Relaxed structures: Ba(110) on TiC(001) (rock salt structure)

The metal film is strained to fit the substrate, and the learned potential PET-MAD placed it. DFT then relaxed the substrate's upper half and the film's two nearest planes, with the rest of the film rigid.

The interface (28 Ba, 52 C and 52 Ti atoms), relaxed in r2SCAN+rVV10:
132
Lattice="3.0553 3.0553 0 -18.3319 21.3872 0 0 0 31.1069" pbc="T T F"
C 1.528 1.527 5.5
C -1.527 4.582 5.5
C 1.528 4.582 5.5
C -4.583 7.637 5.5
C -1.527 7.637 5.5
C -7.638 10.693 5.5
C -4.583 10.692 5.5
C -10.693 13.748 5.5
C -7.638 13.748 5.5
C -13.748 16.803 5.5
C -10.693 16.803 5.5
C -16.804 19.858 5.5
C -13.748 19.858 5.5
Ti 0 0 5.599
Ti 0 3.055 5.599
Ti -3.055 6.11 5.599
Ti 0 6.11 5.599
Ti -6.11 9.166 5.599
Ti -3.055 9.166 5.599
Ti -9.165 12.221 5.599
Ti -6.11 12.221 5.599
Ti -12.221 15.276 5.599
Ti -9.165 15.276 5.599
Ti -15.276 18.332 5.599
Ti -12.221 18.332 5.599
Ti -15.276 21.387 5.599
C 0 0 7.687
Ti 1.528 1.528 7.687
C 0 3.055 7.687
Ti -1.528 4.583 7.687
Ti 1.528 4.583 7.687
C -3.055 6.111 7.687
C 0 6.111 7.687
Ti -4.583 7.638 7.687
Ti -1.528 7.638 7.687
C -6.111 9.166 7.687
C -3.055 9.166 7.687
Ti -7.638 10.694 7.687
Ti -4.583 10.694 7.687
C -9.166 12.221 7.687
C -6.111 12.221 7.687
Ti -10.693 13.749 7.687
Ti -7.638 13.749 7.687
C -12.221 15.277 7.687
C -9.166 15.277 7.687
Ti -13.749 16.804 7.687
Ti -10.693 16.804 7.687
C -15.276 18.332 7.687
C -12.221 18.332 7.687
Ti -16.804 19.86 7.687
Ti -13.749 19.86 7.687
C -15.276 21.387 7.687
Ti 0.005 3.051 9.805
Ti 3.051 3.053 9.815
C -1.523 4.582 9.842
C 1.526 4.586 9.847
Ti -3.053 6.113 9.815
Ti -0.003 6.117 9.804
Ti -6.113 9.164 9.805
Ti -3.051 9.17 9.82
Ti -9.165 12.219 9.808
Ti -6.119 12.219 9.818
C -10.692 13.751 9.824
Ti -12.222 15.282 9.806
Ti -9.162 15.278 9.804
Ti -15.273 18.333 9.809
Ti -12.215 18.335 9.82
C -16.811 19.854 9.846
Ti -15.281 21.382 9.815
C 1.525 1.523 9.864
C -4.577 7.643 9.855
C -1.526 7.641 9.864
C -7.646 10.686 9.852
C -4.588 10.693 9.855
C -7.64 13.749 9.861
C -13.743 16.808 9.86
C -10.69 16.804 9.859
C -13.744 19.86 9.857
Ti -10.686 13.756 11.826
Ti -1.514 4.577 11.862
Ti 1.522 4.598 11.871
Ti -1.526 7.646 11.925
Ti -4.562 7.652 11.894
Ti -7.665 10.674 11.886
Ti -4.596 10.692 11.895
Ti -7.646 13.756 11.923
Ti -13.732 16.816 11.906
Ti -10.68 16.797 11.91
Ti -16.829 19.848 11.873
Ti -13.735 19.865 11.902
Ti -16.809 22.897 11.926
C 0.006 3.055 12.13
C 3.047 3.05 12.111
C -3.051 6.11 12.116
C -0.001 6.119 12.125
C -6.117 9.159 12.141
C -3.052 9.178 12.084
C -9.169 12.23 12.121
C -6.128 12.214 12.09
C -12.216 15.272 12.13
C -9.161 15.28 12.109
C -15.271 18.343 12.129
C -12.208 18.337 12.088
C -15.282 21.37 12.097
Ba -10.79 13.594 14.713
Ba 1.974 3.685 14.803
Ba -2.15 5.195 14.791
Ba -5.933 7.028 14.823
Ba -6.834 11.724 14.824
Ba -15.692 20.089 14.784
Ba -11.798 18.345 14.859
Ba -2.494 7.675 18.472
Ba -6.445 9.401 18.537
Ba -7.311 14.238 18.486
Ba -11.219 15.966 18.517
Ba -15.18 17.733 18.51
Ba -16.059 22.508 18.483
Ba -1.631 2.888 18.553
Ba 1.856 3.531 22.088
Ba -2.072 5.277 22.088
Ba -6.001 7.023 22.088
Ba -6.873 11.824 22.088
Ba -10.802 13.57 22.088
Ba -11.675 18.371 22.088
Ba -15.603 20.117 22.088
Ba -1.636 2.876 25.63
Ba -2.509 7.678 25.63
Ba -6.437 9.423 25.63
Ba -7.31 14.225 25.63
Ba -11.238 15.971 25.63
Ba -15.166 17.716 25.63
Ba -16.039 22.518 25.63

The substrate's slab alone (52 C and 52 Ti atoms), relaxed in r2SCAN+rVV10:
104
Lattice="3.0553 3.0553 0 -18.3319 21.3872 0 0 0 31.1069" pbc="T T F"
C 1.528 1.527 5.5
C -1.527 4.582 5.5
C 1.528 4.582 5.5
C -4.583 7.637 5.5
C -1.527 7.637 5.5
C -7.638 10.693 5.5
C -4.583 10.692 5.5
C -10.693 13.748 5.5
C -7.638 13.748 5.5
C -13.748 16.803 5.5
C -10.693 16.803 5.5
C -16.804 19.858 5.5
C -13.748 19.858 5.5
Ti 0 0 5.599
Ti 0 3.055 5.599
Ti -3.055 6.11 5.599
Ti 0 6.11 5.599
Ti -6.11 9.166 5.599
Ti -3.055 9.166 5.599
Ti -9.165 12.221 5.599
Ti -6.11 12.221 5.599
Ti -12.221 15.276 5.599
Ti -9.165 15.276 5.599
Ti -15.276 18.332 5.599
Ti -12.221 18.332 5.599
Ti -15.276 21.387 5.599
C 0 0 7.687
Ti 1.528 1.528 7.687
C 0 3.055 7.687
Ti -1.528 4.583 7.687
Ti 1.528 4.583 7.687
C -3.055 6.111 7.687
C 0 6.111 7.687
Ti -4.583 7.638 7.687
Ti -1.528 7.638 7.687
C -6.111 9.166 7.687
C -3.055 9.166 7.687
Ti -7.638 10.694 7.687
Ti -4.583 10.694 7.687
C -9.166 12.221 7.687
C -6.111 12.221 7.687
Ti -10.693 13.749 7.687
Ti -7.638 13.749 7.687
C -12.221 15.277 7.687
C -9.166 15.277 7.687
Ti -13.749 16.804 7.687
Ti -10.693 16.804 7.687
C -15.276 18.332 7.687
C -12.221 18.332 7.687
Ti -16.804 19.86 7.687
Ti -13.749 19.86 7.687
C -15.276 21.387 7.687
Ti 0 0 9.822
C 1.528 1.528 9.839
Ti 0 3.055 9.822
C -1.528 4.583 9.839
C 1.528 4.583 9.839
Ti -3.055 6.111 9.822
Ti 0 6.111 9.822
C -4.583 7.638 9.839
C -1.528 7.638 9.839
Ti -6.111 9.166 9.822
Ti -3.055 9.166 9.822
C -7.638 10.694 9.839
C -4.583 10.694 9.839
Ti -9.166 12.221 9.822
Ti -6.111 12.221 9.822
C -10.693 13.749 9.839
C -7.638 13.749 9.839
Ti -12.221 15.277 9.822
Ti -9.166 15.277 9.822
C -13.749 16.804 9.839
C -10.693 16.804 9.839
Ti -15.276 18.332 9.822
Ti -12.221 18.332 9.822
C -16.804 19.86 9.839
C -13.749 19.86 9.839
Ti -15.276 21.387 9.822
Ti 1.528 1.528 11.921
Ti -1.527 4.583 11.921
Ti 1.528 4.583 11.921
Ti -4.583 7.638 11.921
Ti -1.527 7.638 11.921
Ti -7.638 10.694 11.921
Ti -4.583 10.694 11.921
Ti -10.693 13.749 11.921
Ti -7.638 13.749 11.921
Ti -13.749 16.804 11.921
Ti -10.693 16.804 11.921
Ti -16.804 19.86 11.921
Ti -13.749 19.86 11.921
C -0.001 0.001 12.025
C 0 3.056 12.025
C -3.056 6.112 12.025
C 0 6.111 12.025
C -6.111 9.167 12.025
C -3.056 9.167 12.025
C -9.166 12.222 12.025
C -6.111 12.222 12.025
C -12.222 15.277 12.025
C -9.166 15.277 12.025
C -15.277 18.333 12.025
C -12.222 18.333 12.025
C -15.277 21.388 12.025

The strained film alone (28 Ba atoms), relaxed in r2SCAN+rVV10:
28
Lattice="3.0553 3.0553 0 -18.3319 21.3872 0 0 0 31.1069" pbc="T T F"
Ba 1.882 3.52 14.265
Ba -2.046 5.265 14.265
Ba -5.974 7.011 14.265
Ba -6.847 11.813 14.265
Ba -10.775 13.558 14.265
Ba -11.648 18.36 14.265
Ba -15.576 20.105 14.265
Ba -1.613 2.859 17.751
Ba -2.486 7.66 17.751
Ba -6.414 9.406 17.751
Ba -7.287 14.207 17.751
Ba -11.216 15.953 17.751
Ba -15.144 17.699 17.751
Ba -16.017 22.5 17.751
Ba 1.877 3.524 21.349
Ba -2.051 5.27 21.349
Ba -5.979 7.016 21.349
Ba -6.852 11.817 21.349
Ba -10.781 13.563 21.349
Ba -11.654 18.364 21.349
Ba -15.582 20.11 21.349
Ba -1.615 2.869 24.891
Ba -2.488 7.671 24.891
Ba -6.416 9.416 24.891
Ba -7.289 14.218 24.891
Ba -11.217 15.963 24.891
Ba -15.145 17.709 24.891
Ba -16.018 22.511 24.891
